Relaxed structures from a DFT study of an S vacancy near the interface of amorphous SiO2 on monolayer MoS2

They can include metastable forms and reference structures, such as a clean host or a free molecule. Learned potentials proposed many of the starting structures, and made any amorphous part.

A periodic cell (H8Mo16O86S31Si41, charge -4), relaxed in r2SCAN+rVV10:
182
Lattice="12.6898 0 0 0 10.9897 0 0 0 22.2049" pbc="T T T"
S 0.747 0.972 1.25
S 3.959 0.97 1.246
S 7.183 0.964 1.262
S 2.253 3.709 1.306
S 5.54 3.73 1.268
S 8.781 3.723 1.289
S 0.777 6.358 1.284
S 3.967 6.431 1.273
S 7.145 6.442 1.319
S 11.885 9.141 1.309
S 2.374 9.164 1.279
S 5.583 9.187 1.265
S 8.776 9.166 1.3
S 10.393 1.061 1.355
S 10.386 6.286 1.415
Mo 2.378 0.031 2.805
Mo 8.749 0.039 2.841
Mo 5.563 0.056 2.793
Mo 3.942 2.793 2.811
Mo 7.133 2.796 2.83
Mo 0.793 8.233 2.849
Mo 3.979 8.26 2.814
Mo 7.159 8.269 2.849
Mo 0.723 2.683 2.91
Mo 8.663 5.486 2.908
Mo 2.384 5.576 2.863
Mo 5.548 5.55 2.851
Mo 10.337 8.226 2.881
Mo 11.965 10.974 2.857
Mo 10.256 2.893 2.956
Mo 12.045 5.474 2.976
S 3.965 0.96 4.344
S 5.555 9.218 4.34
S 0.832 0.893 4.427
S 7.137 0.953 4.365
S 10.345 0.953 4.382
S 2.356 3.684 4.381
S 5.521 3.689 4.377
S 3.978 6.466 4.412
S 7.111 6.463 4.445
S 2.394 9.194 4.364
S 8.753 9.193 4.398
S 11.919 9.154 4.423
S 11.916 3.648 4.475
S 8.652 3.685 4.476
S 10.335 6.386 4.455
S 0.854 6.464 4.479
H 4.745 9.594 6.218
H 10.914 0.957 6.364
H 9.207 8.891 6.585
H 10.88 6.478 6.934
O 4.429 9.813 7.122
O 11.148 0.993 7.326
O 9.406 8.689 7.522
O 10.939 3.652 7.804
O 11.192 6.334 7.844
O 0.659 2.454 8.009
Si 11.705 2.267 8.086
O 6.947 9.479 8.071
Si 5.4 9.808 8.371
Si 8.268 8.742 8.633
Si 10.864 5.011 8.668
O 3.142 1.845 9.015
O 5.301 0.254 9.139
O 7.891 7.271 9.22
Si 1.567 2.038 9.277
O 9.367 5.059 9.346
O 4.9 8.684 9.448
Si 4.552 1.521 9.748
O 11.451 1.951 9.706
O 5.529 2.797 9.703
O 6.639 5.045 9.663
O 12.012 4.894 9.835
O 0.976 0.611 9.858
Si 8.043 5.825 9.869
O 8.781 9.536 9.957
O 1.337 3.175 10.443
Si 12.168 0.743 10.492
Si 5.585 4.182 10.517
O 4.113 4.838 10.546
O 11.215 10.429 10.453
O 1.694 5.76 10.609
Si 0.588 4.577 10.757
Si 4.47 8.661 10.975
Si 9.676 10.371 10.959
O 9.065 0.896 11.119
Si 3.126 5.824 11.342
O 3.707 7.304 11.306
O 3.448 9.868 11.339
O 4.323 1.323 11.35
O 8.121 5.811 11.503
O 5.776 8.797 11.95
O 12.441 1.078 12.07
O 5.942 4.024 12.117
O 10.554 5.639 12.075
O 9.113 3.331 12.202
Si 3.716 0.166 12.285
Si 8.623 1.794 12.391
O 0.173 4.634 12.353
Si 9.129 4.957 12.411
O 7.001 1.759 12.546
O 9.653 9.714 12.463
O 0.756 9.673 12.663
O 2.338 0.746 12.879
O 2.964 5.449 12.926
O 12.504 7.243 12.906
Si 0.799 0.28 12.998
Si 11.877 5.754 12.982
Si 6.108 2.902 13.271
Si 5.888 9.495 13.411
O 4.748 10.66 13.449
Si 0.672 8.389 13.64
O 9.196 0.988 13.705
O 7.343 10.113 13.657
Si 8.933 10.359 13.773
O 4.692 2.416 13.917
O 2.159 7.788 13.926
O 8.845 5.227 13.971
Si 2.707 6.295 14.283
O 0.35 0.519 14.521
O 11.406 5.553 14.52
O 6.965 3.396 14.569
O 5.664 8.398 14.562
O 0.008 8.94 15.031
Si 9.899 5.631 15.126
O 4.117 6.371 15.087
O 9.495 9.685 15.115
O 1.575 5.634 15.254
Si 4.08 2.474 15.429
O 2.856 3.498 15.462
O 9.395 7.092 15.591
Si 0.213 10.414 15.703
Si 4.951 7.587 15.755
O 3.542 1.034 15.91
Si 6.809 3.212 16.18
Si 1.85 4.43 16.315
O 9.898 4.54 16.308
Si 9.323 8.558 16.272
O 5.228 3.006 16.442
O 3.924 8.577 16.515
O 1.575 10.386 16.564
O 11.702 10.955 16.594
O 7.619 1.909 16.724
O 0.543 3.554 16.747
O 6.052 7.068 16.834
O 7.399 4.489 16.989
O 7.906 8.841 17.027
Si 2.653 0.459 17.141
O 10.57 8.614 17.269
Si 8.922 4.527 17.606
O 2.519 4.982 17.683
O 9.615 0.69 17.932
O 1.895 1.648 17.913
Si 6.778 8.064 17.937
Si 11.198 0.447 18.054
Si 8.42 1.744 18.145
Si 0.634 2.655 18.129
Si 3.955 9.06 18.077
O 3.606 10.639 18.147
O 11.984 1.814 18.421
O 9.306 5.841 18.406
O 9.112 3.185 18.474
O 5.517 8.911 18.534
O 0.066 8.017 18.573
Si 11.276 8.66 18.736
O 2.825 8.214 18.842
O 11.448 10.24 19.107
O 7.354 1.27 19.243
O 7.562 7.472 19.203
O 0.963 3.673 19.327
Si 2.12 4.836 19.286
Si 1.39 7.809 19.539
Si 9.004 6.836 19.666
O 10.234 7.91 19.716
O 1.481 6.217 19.795
O 3.451 4.412 20.066
H 7.519 1.283 20.192
O 1.062 8.738 20.779
H 3.427 4.317 21.032
O 8.863 5.99 20.983
H 1.577 8.812 21.616
H 9.385 6.133 21.812

A periodic cell (H8Mo16O86S31Si41, charge -4), relaxed in r2SCAN+rVV10:
182
Lattice="12.6898 0 0 0 10.9897 0 0 0 22.2049" pbc="T T T"
S 0.653 0.375 1.409
S 3.855 0.366 1.398
S 7.08 0.359 1.404
S 5.438 3.12 1.402
S 8.681 3.121 1.406
S 0.686 5.768 1.414
S 3.862 5.824 1.406
S 7.05 5.837 1.43
S 2.273 8.572 1.432
S 5.477 8.591 1.399
S 8.676 8.579 1.426
S 10.297 0.456 1.493
S 2.15 3.098 1.461
S 10.282 5.703 1.524
S 11.788 8.549 1.456
Mo 5.464 10.443 2.938
Mo 3.844 2.192 2.959
Mo 7.036 2.193 2.962
Mo 5.456 4.947 2.975
Mo 8.565 4.886 3.022
Mo 2.281 4.966 3.001
Mo 0.694 7.634 2.994
Mo 10.23 7.638 3.011
Mo 3.881 7.659 2.951
Mo 7.062 7.671 2.968
Mo 2.281 10.42 2.965
Mo 8.648 10.426 2.979
Mo 11.865 10.379 3.007
Mo 0.637 2.084 3.069
Mo 10.16 2.297 3.079
Mo 11.944 4.877 3.092
S 3.874 0.359 4.498
S 7.041 0.354 4.506
S 10.241 0.361 4.522
S 2.268 3.087 4.538
S 5.431 3.093 4.513
S 3.885 5.857 4.539
S 2.302 8.585 4.515
S 5.461 8.609 4.479
S 8.641 8.588 4.532
S 0.731 0.289 4.586
S 8.556 3.089 4.597
S 11.813 3.057 4.604
S 10.238 5.79 4.56
S 0.75 5.857 4.613
S 7.019 5.863 4.561
S 11.812 8.552 4.565
H 10.838 0.87 6.453
H 4.908 9.071 6.484
H 10.75 6.242 6.609
O 11.046 1.079 7.392
O 4.676 9.275 7.415
O 10.885 6.434 7.576
H 10.226 8.116 7.645
O 10.876 3.79 7.722
O 9.762 8.948 7.849
O 0.603 2.594 7.872
Si 11.654 2.407 8.004
O 7.255 9.792 8.08
Si 5.685 9.968 8.428
Si 10.768 5.158 8.557
O 5.291 0.539 8.681
Si 8.462 8.957 8.764
O 3.119 2.083 8.861
Si 1.546 2.257 9.141
O 7.959 7.465 9.183
O 9.32 5.192 9.322
Si 4.564 1.702 9.495
O 5.541 2.984 9.537
O 6.585 5.294 9.565
O 11.454 2.178 9.653
O 11.983 5.182 9.66
O 0.988 0.846 9.794
Si 8.014 6.008 9.825
O 5.518 9.246 9.88
O 8.791 9.682 10.191
O 1.301 3.439 10.261
Si 12.189 0.99 10.45
Si 5.541 4.362 10.36
O 4.031 4.925 10.382
O 1.67 6.013 10.447
O 11.262 10.652 10.471
Si 0.558 4.837 10.589
O 3.813 7.459 10.777
O 4.386 1.359 11.082
Si 3.139 6.052 11.101
Si 4.586 8.811 11.085
Si 9.757 10.587 11.064
O 9.157 1.119 11.163
O 3.459 9.937 11.399
O 8.082 5.976 11.459
O 12.49 1.378 12.013
O 5.903 4.234 11.957
O 10.541 5.916 11.985
Si 3.763 0.345 12.157
O 9.16 3.566 12.212
O 0.158 4.9 12.192
O 7.018 2.003 12.436
Si 8.645 2.035 12.39
Si 9.143 5.196 12.371
O 5.544 8.639 12.395
O 0.771 9.959 12.549
O 9.798 10.003 12.596
O 2.405 1.001 12.732
O 3.058 5.831 12.723
O 12.551 7.51 12.756
Si 0.86 0.558 12.906
Si 11.894 6.033 12.853
Si 6.117 3.154 13.132
O 4.827 10.964 13.337
Si 0.702 8.661 13.503
Si 5.846 9.717 13.567
O 7.363 10.244 13.556
O 9.114 1.25 13.755
O 4.713 2.66 13.784
O 2.205 8.097 13.785
Si 8.917 10.612 13.822
O 8.894 5.508 13.931
Si 2.799 6.617 14.114
O 0.443 0.772 14.446
O 6.978 3.698 14.408
O 11.457 5.863 14.409
O 4.218 6.726 14.908
O 0.039 9.182 14.907
O 5.603 8.994 14.981
O 1.688 5.895 15.071
Si 9.964 5.944 15.059
O 9.403 10.006 15.22
Si 4.138 2.714 15.308
O 2.9 3.72 15.341
O 9.434 7.396 15.524
Si 0.299 10.635 15.603
O 3.647 1.26 15.8
Si 4.901 7.84 15.87
Si 6.862 3.51 16.021
Si 1.917 4.703 16.158
O 5.285 3.284 16.303
O 9.999 4.883 16.27
Si 9.301 8.808 16.307
O 1.691 10.573 16.412
O 11.821 0.158 16.549
O 7.683 2.207 16.549
O 0.609 3.837 16.615
O 3.731 8.536 16.736
O 7.466 4.782 16.828
O 6.017 7.256 16.904
Si 2.735 0.669 17.004
O 7.899 9.003 17.109
O 10.567 8.863 17.278
Si 8.959 4.83 17.516
O 2.583 5.28 17.519
O 9.691 1.001 17.739
O 1.938 1.863 17.729
Si 11.256 0.714 17.956
Si 8.474 2.024 17.969
Si 0.715 2.905 17.975
Si 6.747 8.252 18.006
O 3.667 10.869 18.043
Si 3.904 9.272 18.184
O 12.056 2.083 18.3
O 9.128 3.467 18.359
O 9.277 6.129 18.373
O 0.046 8.339 18.615
O 5.483 9.114 18.583
Si 11.24 8.949 18.755
O 7.409 1.497 19.047
Si 2.199 5.117 19.121
O 2.764 8.647 19.122
O 11.397 10.546 19.078
O 1.111 3.893 19.18
O 7.516 7.673 19.293
Si 1.318 8.054 19.623
O 1.481 6.446 19.653
Si 8.993 7.068 19.686
O 10.194 8.183 19.727
O 3.568 4.788 19.888
H 7.573 1.52 19.995
H 3.615 4.842 20.854
O 8.891 6.169 20.973
O 0.852 8.744 20.97
H 9.418 6.152 21.805
H 1.363 8.699 21.811

A periodic cell (H8Mo16O86S31Si41, charge -3, net moment 1 μB), relaxed in r2SCAN+rVV10:
182
Lattice="12.6898 0 0 0 10.9897 0 0 0 22.2049" pbc="T T T"
S 3.887 0.279 1.422
S 7.102 0.281 1.418
S 2.236 3.017 1.449
S 5.49 3.035 1.416
S 8.726 3.044 1.423
S 3.885 5.744 1.43
S 7.075 5.755 1.442
S 5.496 8.511 1.411
S 8.693 8.508 1.428
S 0.701 0.345 1.472
S 10.3 0.376 1.493
S 0.696 5.67 1.457
S 10.278 5.666 1.485
S 2.295 8.497 1.456
S 11.825 8.49 1.462
Mo 3.904 2.112 2.98
Mo 7.082 2.115 2.978
Mo 2.326 4.825 3.015
Mo 8.618 4.823 3.025
Mo 5.485 4.86 2.988
Mo 0.717 7.557 3.007
Mo 3.906 7.585 2.97
Mo 7.085 7.596 2.975
Mo 10.253 7.577 3.007
Mo 2.313 10.343 2.994
Mo 8.67 10.347 2.989
Mo 11.863 10.333 3.009
Mo 5.494 10.357 2.958
Mo 0.77 2.102 3.11
Mo 10.206 2.198 3.092
Mo 11.855 4.775 3.069
S 3.913 0.274 4.523
S 7.074 0.274 4.522
S 10.258 0.273 4.539
S 5.489 3.015 4.532
S 3.909 5.773 4.547
S 2.322 8.497 4.536
S 5.493 8.523 4.499
S 8.662 8.511 4.539
S 0.748 0.233 4.588
S 2.367 3.013 4.592
S 8.605 3.018 4.602
S 11.853 2.982 4.619
S 0.746 5.743 4.593
S 10.243 5.746 4.575
S 7.052 5.783 4.561
S 11.837 8.49 4.559
H 10.871 0.898 6.475
H 4.908 9.068 6.512
H 10.824 6.286 6.665
O 11.047 1.116 7.411
O 4.645 9.337 7.411
O 10.93 6.473 7.626
O 10.891 3.826 7.717
H 10.237 8.154 7.678
O 9.725 8.973 7.791
O 0.606 2.623 7.888
Si 11.659 2.443 8.03
O 7.232 9.801 8.055
Si 5.672 9.994 8.437
Si 10.779 5.178 8.586
O 5.291 0.564 8.7
Si 8.448 8.981 8.746
O 3.114 2.096 8.864
Si 1.545 2.275 9.162
O 7.97 7.484 9.171
O 9.319 5.212 9.317
Si 4.562 1.733 9.507
O 5.532 3.018 9.521
O 6.589 5.321 9.555
O 11.447 2.211 9.668
O 11.98 5.177 9.691
O 0.974 0.865 9.799
Si 8.016 6.032 9.826
O 5.517 9.253 9.876
O 8.783 9.714 10.162
O 1.305 3.449 10.287
Si 5.537 4.395 10.348
O 4.032 4.971 10.358
O 1.661 6.028 10.449
Si 12.177 1.013 10.461
O 11.247 10.68 10.465
Si 0.561 4.847 10.619
O 3.781 7.503 10.774
O 4.385 1.411 11.095
Si 3.135 6.082 11.093
Si 4.572 8.844 11.084
Si 9.739 10.614 11.053
O 9.137 1.145 11.152
O 3.46 9.988 11.38
O 8.085 6.002 11.456
O 5.892 4.263 11.944
O 12.477 1.401 12.02
O 10.543 5.929 11.99
Si 3.757 0.386 12.159
O 9.151 3.587 12.205
O 0.163 4.92 12.219
O 7.005 2.031 12.434
Si 8.631 2.059 12.384
Si 9.141 5.216 12.373
O 5.524 8.668 12.395
O 0.765 9.986 12.546
O 9.772 10.021 12.579
O 2.394 1.034 12.729
O 3.065 5.851 12.712
O 12.545 7.532 12.754
Si 0.853 0.583 12.91
Si 11.891 6.056 12.866
Si 6.101 3.185 13.122
O 4.813 0.005 13.34
Si 0.699 8.685 13.496
Si 5.828 9.745 13.569
O 7.347 10.267 13.561
O 9.104 1.27 13.744
O 4.698 2.69 13.774
O 2.205 8.121 13.766
Si 8.902 10.633 13.812
O 8.889 5.525 13.932
Si 2.79 6.639 14.098
O 6.958 3.741 14.395
O 11.448 5.896 14.421
O 0.438 0.794 14.45
O 4.198 6.745 14.909
O 0.042 9.2 14.904
O 1.663 5.919 15.04
O 5.578 9.02 14.979
Si 9.953 5.966 15.062
O 9.402 10.025 15.206
Si 4.123 2.746 15.298
O 2.884 3.75 15.329
O 9.412 7.414 15.527
Si 0.294 10.652 15.601
O 3.633 1.293 15.793
Si 4.877 7.865 15.864
Si 6.844 3.547 16.006
Si 1.889 4.731 16.13
O 5.269 3.319 16.293
O 9.988 4.906 16.275
Si 9.284 8.833 16.295
O 1.682 10.599 16.417
O 11.81 0.164 16.546
O 7.667 2.239 16.52
O 0.585 3.86 16.59
O 3.708 8.563 16.733
O 7.451 4.811 16.822
O 5.996 7.284 16.896
Si 2.722 0.704 16.998
O 7.88 9.039 17.09
O 10.543 8.88 17.278
Si 8.941 4.848 17.514
O 2.542 5.326 17.492
O 9.673 1.022 17.712
O 1.922 1.898 17.723
Si 11.236 0.736 17.94
Si 8.453 2.042 17.939
Si 0.691 2.933 17.952
Si 6.726 8.289 17.984
O 3.654 10.906 18.04
Si 3.888 9.309 18.172
O 12.036 2.106 18.284
O 9.101 3.481 18.354
O 9.265 6.137 18.387
O 0.027 8.373 18.628
O 5.467 9.15 18.572
Si 11.216 8.978 18.75
O 7.383 1.5 19.008
Si 2.171 5.148 19.089
O 2.751 8.686 19.121
O 11.365 10.575 19.075
O 1.076 3.932 19.157
O 7.497 7.711 19.27
Si 1.309 8.085 19.615
O 1.477 6.478 19.657
Si 8.966 7.104 19.67
O 10.18 8.203 19.73
O 3.547 4.799 19.841
H 7.554 1.511 19.954
H 3.599 4.838 20.805
O 8.809 6.249 20.988
O 0.857 8.765 20.98
H 9.409 6.18 21.758
H 1.393 8.708 21.796

A periodic cell (H8Mo16O86S31Si41, charge -2), relaxed in r2SCAN+rVV10:
182
Lattice="12.6898 0 0 0 10.9897 0 0 0 22.2049" pbc="T T T"
S 7.212 0.015 1.494
S 5.599 2.753 1.508
S 8.841 2.806 1.506
S 10.353 5.41 1.532
S 3.98 5.459 1.523
S 7.183 5.483 1.533
S 2.402 8.214 1.536
S 5.6 8.233 1.503
S 8.797 8.244 1.514
S 11.942 8.23 1.54
S 4 10.988 1.514
S 0.822 0.069 1.564
S 10.436 0.115 1.561
S 2.336 2.713 1.564
S 0.758 5.373 1.576
Mo 5.611 10.08 3.047
Mo 4.019 1.827 3.078
Mo 7.208 1.843 3.056
Mo 10.391 1.981 3.115
Mo 2.419 4.532 3.106
Mo 11.832 4.484 3.144
Mo 5.593 4.577 3.077
Mo 8.757 4.584 3.114
Mo 0.818 7.282 3.091
Mo 4.008 7.304 3.06
Mo 7.193 7.325 3.063
Mo 10.363 7.31 3.081
Mo 2.428 10.058 3.088
Mo 8.79 10.098 3.058
Mo 11.983 10.068 3.1
Mo 0.868 1.795 3.232
S 7.2 0.008 4.599
S 10.372 0.039 4.606
S 5.617 2.736 4.621
S 4.006 5.487 4.635
S 7.161 5.512 4.647
S 2.426 8.207 4.626
S 5.599 8.245 4.594
S 11.945 8.221 4.641
S 8.775 8.26 4.61
S 4.033 10.982 4.615
S 2.48 2.732 4.691
S 8.767 2.733 4.663
S 11.973 2.725 4.718
S 0.808 5.449 4.655
S 10.354 5.505 4.67
S 0.87 10.931 4.696
H 10.898 0.946 6.543
H 4.92 8.925 6.642
H 10.981 6.403 6.726
O 10.98 1.214 7.471
O 4.617 9.334 7.466
O 10.891 3.935 7.712
O 10.966 6.586 7.682
H 10.225 8.237 7.696
O 9.676 9.039 7.734
O 0.575 2.706 7.894
O 7.199 9.863 8.019
Si 11.63 2.542 8.064
Si 5.651 10.065 8.446
O 5.238 0.638 8.613
Si 10.782 5.269 8.617
Si 8.421 9.058 8.722
O 3.079 2.175 8.83
Si 1.521 2.364 9.169
O 7.95 7.566 9.167
O 9.314 5.309 9.313
O 5.503 3.093 9.449
Si 4.535 1.806 9.453
O 6.589 5.389 9.512
O 11.422 2.329 9.696
O 11.971 5.245 9.722
O 0.94 0.961 9.805
Si 8 6.113 9.825
O 5.547 9.409 9.927
O 8.768 9.809 10.118
O 1.302 3.539 10.294
Si 5.511 4.47 10.281
O 4.012 5.062 10.277
O 1.649 6.124 10.443
O 11.22 10.783 10.45
Si 12.148 1.115 10.476
Si 0.562 4.936 10.644
O 3.801 7.591 10.68
O 4.377 1.469 11.036
Si 3.144 6.182 11.037
Si 9.709 10.707 11.027
O 9.099 1.232 11.126
Si 4.557 8.931 11.078
O 3.425 10.057 11.362
O 8.065 6.074 11.453
O 5.846 4.335 11.874
O 12.446 1.501 12.032
O 10.528 5.995 12.001
Si 3.736 0.467 12.117
O 9.124 3.665 12.195
O 0.165 5.017 12.241
O 6.972 2.117 12.416
Si 8.597 2.14 12.366
Si 9.12 5.29 12.377
O 5.466 8.726 12.415
O 0.728 10.085 12.523
O 9.735 10.099 12.544
O 2.376 1.131 12.676
O 3.114 5.97 12.66
O 12.508 7.623 12.756
Si 0.842 0.677 12.895
Si 11.871 6.14 12.884
Si 6.053 3.278 13.067
O 4.792 0.098 13.301
Si 0.679 8.78 13.468
O 7.316 10.331 13.543
Si 5.791 9.832 13.558
O 9.07 1.344 13.72
O 4.652 2.772 13.714
O 2.196 8.228 13.703
Si 8.871 10.708 13.781
O 8.871 5.589 13.938
Si 2.78 6.749 14.039
O 6.882 3.889 14.331
O 0.469 0.884 14.445
O 11.42 5.98 14.439
O 1.623 6.021 14.938
O 4.155 6.859 14.906
O 0.047 9.287 14.89
O 5.524 9.148 14.988
Si 9.922 6.041 15.075
Si 4.066 2.844 15.23
O 2.823 3.843 15.239
O 9.39 10.098 15.167
O 9.364 7.487 15.531
Si 0.285 10.74 15.585
O 3.573 1.397 15.745
Si 6.776 3.671 15.936
Si 4.824 7.982 15.858
Si 1.831 4.832 16.028
O 5.203 3.428 16.233
O 9.943 5.001 16.309
Si 9.271 8.922 16.266
O 7.601 2.347 16.409
O 1.649 10.691 16.445
O 11.778 0.253 16.5
O 0.524 3.969 16.496
O 3.663 8.678 16.743
O 7.387 4.918 16.778
O 5.95 7.411 16.894
Si 2.676 0.834 16.969
O 7.869 9.158 17.069
O 10.543 8.959 17.238
O 2.484 5.438 17.387
Si 8.857 4.919 17.513
O 9.614 1.125 17.577
O 1.864 2.032 17.677
Si 8.366 2.102 17.835
Si 11.17 0.857 17.862
Si 0.619 3.061 17.868
Si 6.696 8.426 17.949
O 3.641 0.079 18.014
O 11.965 2.233 18.201
Si 3.861 9.466 18.152
O 8.965 3.533 18.33
O 9.167 6.173 18.446
O 5.46 9.342 18.524
O 0.002 8.544 18.686
Si 11.173 9.114 18.723
H 6.722 0.861 18.789
O 7.369 1.546 18.968
Si 2.125 5.261 18.979
O 11.277 10.718 19.026
O 0.991 4.081 19.064
O 2.737 8.871 19.138
O 7.446 7.858 19.252
O 1.5 6.612 19.579
Si 8.906 7.232 19.646
Si 1.31 8.216 19.615
O 3.5 4.854 19.711
O 10.117 8.335 19.682
H 3.557 4.855 20.672
O 8.828 6.421 21.013
O 0.905 8.799 21.046
H 1.481 8.682 21.82
H 8.92 6.875 21.863

A periodic cell (H8Mo16O86S31Si41, charge -2), relaxed in r2SCAN+rVV10:
182
Lattice="12.6898 0 0 0 10.9897 0 0 0 22.2049" pbc="T T T"
S 0.768 0.238 1.519
S 3.945 0.171 1.473
S 7.156 0.187 1.452
S 10.38 0.283 1.516
S 2.283 2.885 1.521
S 5.544 2.926 1.467
S 8.787 2.978 1.461
S 0.703 5.547 1.534
S 3.926 5.631 1.481
S 10.295 5.597 1.486
S 7.122 5.658 1.489
S 2.349 8.387 1.501
S 5.545 8.407 1.46
S 8.739 8.43 1.464
S 11.888 8.407 1.498
Mo 3.964 1.998 3.037
Mo 7.154 2.015 3.012
Mo 5.537 4.75 3.036
Mo 3.954 7.475 3.019
Mo 7.142 7.502 3.016
Mo 10.302 7.495 3.036
Mo 2.374 10.231 3.049
Mo 5.555 10.254 3.005
Mo 8.733 10.268 3.018
Mo 10.343 2.152 3.067
Mo 2.365 4.705 3.063
Mo 11.774 4.659 3.099
Mo 8.699 4.76 3.066
Mo 0.761 7.455 3.051
Mo 11.93 10.242 3.058
Mo 0.811 1.965 3.186
S 5.548 8.416 4.546
S 3.979 0.163 4.578
S 7.143 0.182 4.558
S 10.317 0.215 4.559
S 2.423 2.904 4.646
S 5.564 2.909 4.58
S 8.717 2.908 4.614
S 0.751 5.619 4.611
S 3.95 5.659 4.594
S 7.107 5.687 4.602
S 10.296 5.682 4.622
S 2.371 8.379 4.585
S 8.718 8.435 4.571
S 11.888 8.396 4.6
S 0.816 0.116 4.654
S 11.919 2.899 4.673
H 10.892 0.952 6.511
H 4.912 8.979 6.593
H 10.935 6.364 6.735
O 11.026 1.179 7.445
O 4.617 9.341 7.443
O 10.904 3.89 7.724
O 10.981 6.541 7.693
H 10.245 8.203 7.718
O 9.681 8.995 7.741
O 0.597 2.672 7.909
O 7.207 9.818 8.028
Si 11.652 2.501 8.071
Si 5.658 10.026 8.449
Si 10.793 5.225 8.629
O 5.267 0.599 8.656
Si 8.428 9.014 8.732
O 3.099 2.13 8.856
Si 1.539 2.317 9.185
O 7.961 7.52 9.176
O 9.322 5.261 9.322
Si 4.553 1.764 9.488
O 5.522 3.049 9.486
O 6.596 5.348 9.537
O 11.436 2.27 9.698
O 11.981 5.196 9.735
O 0.955 0.908 9.809
Si 8.011 6.069 9.837
O 5.536 9.329 9.908
O 8.777 9.762 10.13
O 1.31 3.484 10.315
Si 5.528 4.427 10.315
O 4.026 5.012 10.31
Si 12.164 1.058 10.482
O 1.658 6.068 10.458
O 11.232 10.728 10.458
Si 0.57 4.882 10.659
O 3.794 7.541 10.721
Si 9.722 10.656 11.039
O 9.115 1.182 11.14
O 4.389 1.431 11.072
Si 3.147 6.126 11.066
Si 4.565 8.88 11.086
O 3.444 10.016 11.374
O 8.08 6.032 11.465
O 5.866 4.292 11.909
O 12.462 1.441 12.039
O 10.541 5.948 12.01
Si 3.749 0.419 12.144
O 9.137 3.617 12.203
O 0.173 4.961 12.255
O 6.987 2.067 12.433
Si 8.613 2.091 12.38
Si 9.134 5.242 12.385
O 5.495 8.686 12.409
O 0.749 10.027 12.542
O 9.75 10.048 12.558
O 2.387 1.077 12.705
O 3.106 5.901 12.686
O 12.525 7.57 12.765
Si 0.852 0.621 12.913
Si 11.883 6.09 12.894
Si 6.074 3.226 13.095
O 4.802 0.039 13.328
Si 0.694 8.722 13.488
Si 5.811 9.777 13.567
O 7.332 10.289 13.554
O 9.09 1.294 13.734
O 4.674 2.72 13.746
O 2.207 8.163 13.732
Si 8.888 10.659 13.796
O 8.882 5.541 13.945
Si 2.788 6.681 14.067
O 6.911 3.821 14.361
O 11.433 5.933 14.448
O 0.466 0.827 14.461
O 4.172 6.789 14.918
O 0.057 9.23 14.908
O 1.638 5.956 14.977
O 5.557 9.069 14.987
Si 9.935 5.989 15.082
O 9.399 10.044 15.184
Si 4.094 2.785 15.266
O 2.854 3.787 15.287
O 9.376 7.432 15.544
Si 0.296 10.682 15.603
O 3.599 1.336 15.774
Si 4.849 7.913 15.864
Si 6.809 3.604 15.967
Si 1.85 4.77 16.07
O 5.237 3.357 16.267
O 9.964 4.937 16.305
Si 9.274 8.866 16.281
O 7.642 2.286 16.444
O 11.794 0.188 16.528
O 0.548 3.898 16.536
O 1.666 10.634 16.453
O 3.689 8.62 16.741
O 7.415 4.855 16.807
O 5.968 7.337 16.904
Si 2.698 0.766 16.992
O 7.871 9.097 17.082
O 10.536 8.902 17.266
O 2.495 5.382 17.431
Si 8.894 4.863 17.523
O 9.638 1.053 17.634
O 1.893 1.962 17.71
Si 11.197 0.78 17.902
Si 8.403 2.052 17.874
Si 0.645 2.987 17.907
O 3.656 0 18.036
Si 6.712 8.347 17.965
O 11.995 2.154 18.243
Si 3.88 9.388 18.162
O 9.017 3.483 18.35
O 9.22 6.128 18.436
O 5.474 9.255 18.548
O 0.02 8.45 18.654
Si 11.195 9.029 18.738
H 6.769 0.822 18.859
O 7.398 1.53 19.016
Si 2.138 5.197 19.023
O 1.015 4.006 19.105
O 2.753 8.775 19.134
O 11.312 10.631 19.055
O 7.473 7.772 19.259
O 1.497 6.539 19.628
Si 1.316 8.146 19.61
Si 8.932 7.156 19.664
O 10.165 8.234 19.715
O 3.516 4.803 19.756
H 3.579 4.831 20.716
O 8.73 6.393 21.041
O 0.883 8.78 21.01
H 9.412 6.225 21.711
H 1.453 8.708 21.795
